Relaxed structures: Pnnm InS(010) on F-43m CdTe(110)

5 cells of InS(010) on 3 of CdTe(110), with [100] along [1-10]; the film is strained by +2.8% and −1.0% in the plane and −0.4% along its normal. The learned potential PET-MAD placed the film on the substrate, for up to three pairs of terminations. DFT then relaxed up to 6 Å on each side of the interface, with the rest of the substrate held and the rest of the film rigid, and the same atoms of each slab alone.

The strained slab of Pnnm InS(010) alone (50 In and 50 S atoms), relaxed in r2SCAN+rVV10:
100
Lattice="4.6152 0 0 0 19.5807 0 0 0 40.32" pbc="T T F"
S 0.301 1.301 7.367
S 0.3 5.218 7.368
S 0.3 9.134 7.367
S 0.301 13.049 7.367
S 0.3 16.965 7.368
In 1.283 3.259 8.421
In 1.283 7.176 8.421
In 1.284 11.092 8.421
In 1.283 15.007 8.421
In 1.283 18.923 8.421
In 2.742 3.256 10.773
In 2.742 7.172 10.773
In 2.742 11.088 10.773
In 2.742 15.004 10.773
In 2.742 18.92 10.773
S 4.352 1.297 11.12
S 4.352 5.214 11.12
S 4.352 9.13 11.12
S 4.352 13.046 11.12
S 4.352 16.962 11.12
S 2.043 3.253 13.19
S 2.043 7.169 13.19
S 2.043 11.085 13.19
S 2.043 15.002 13.19
S 2.043 18.918 13.19
In 0.443 1.298 13.557
In 0.443 5.215 13.557
In 0.443 9.131 13.557
In 0.443 13.047 13.557
In 0.443 16.963 13.557
In 3.92 1.37 16.1
In 3.92 5.286 16.1
In 3.92 9.203 16.1
In 3.92 13.119 16.1
In 3.92 17.035 16.1
S 2.316 3.331 16.466
S 2.316 7.247 16.466
S 2.316 11.163 16.466
S 2.316 15.079 16.466
S 2.316 18.995 16.466
S 0.006 1.372 18.525
S 0.006 5.289 18.525
S 0.006 9.205 18.525
S 0.006 13.121 18.525
S 0.006 17.037 18.525
In 1.611 3.329 18.889
In 1.611 7.245 18.889
In 1.611 11.162 18.889
In 1.611 15.078 18.889
In 1.611 18.994 18.889
In 2.751 3.254 21.432
In 2.751 7.17 21.432
In 2.751 11.086 21.432
In 2.751 15.002 21.432
In 2.751 18.919 21.432
S 4.35 1.292 21.796
S 4.35 5.208 21.796
S 4.35 9.125 21.796
S 4.35 13.041 21.796
S 4.35 16.957 21.796
S 2.043 3.253 23.851
S 2.043 7.169 23.851
S 2.043 11.085 23.851
S 2.043 15.002 23.851
S 2.043 18.918 23.851
In 0.443 1.298 24.218
In 0.443 5.215 24.218
In 0.443 9.131 24.218
In 0.443 13.047 24.218
In 0.443 16.963 24.218
In 3.92 1.37 26.761
In 3.92 5.286 26.761
In 3.92 9.203 26.761
In 3.92 13.119 26.761
In 3.92 17.035 26.761
S 2.316 3.331 27.127
S 2.316 7.247 27.127
S 2.316 11.163 27.127
S 2.316 15.079 27.127
S 2.316 18.995 27.127
S 0.004 1.373 29.209
S 0.004 5.289 29.209
S 0.004 9.205 29.209
S 0.004 13.121 29.209
S 0.004 17.037 29.209
In 1.611 3.329 29.543
In 1.611 7.246 29.543
In 1.611 11.162 29.543
In 1.611 15.078 29.543
In 1.611 18.994 29.543
In 3.047 3.344 31.915
In 3.047 7.26 31.915
In 3.047 11.176 31.915
In 3.047 15.092 31.915
In 3.047 19.009 31.915
S 4.062 1.384 32.949
S 4.062 5.3 32.949
S 4.062 9.216 32.949
S 4.062 13.132 32.949
S 4.062 17.048 32.949
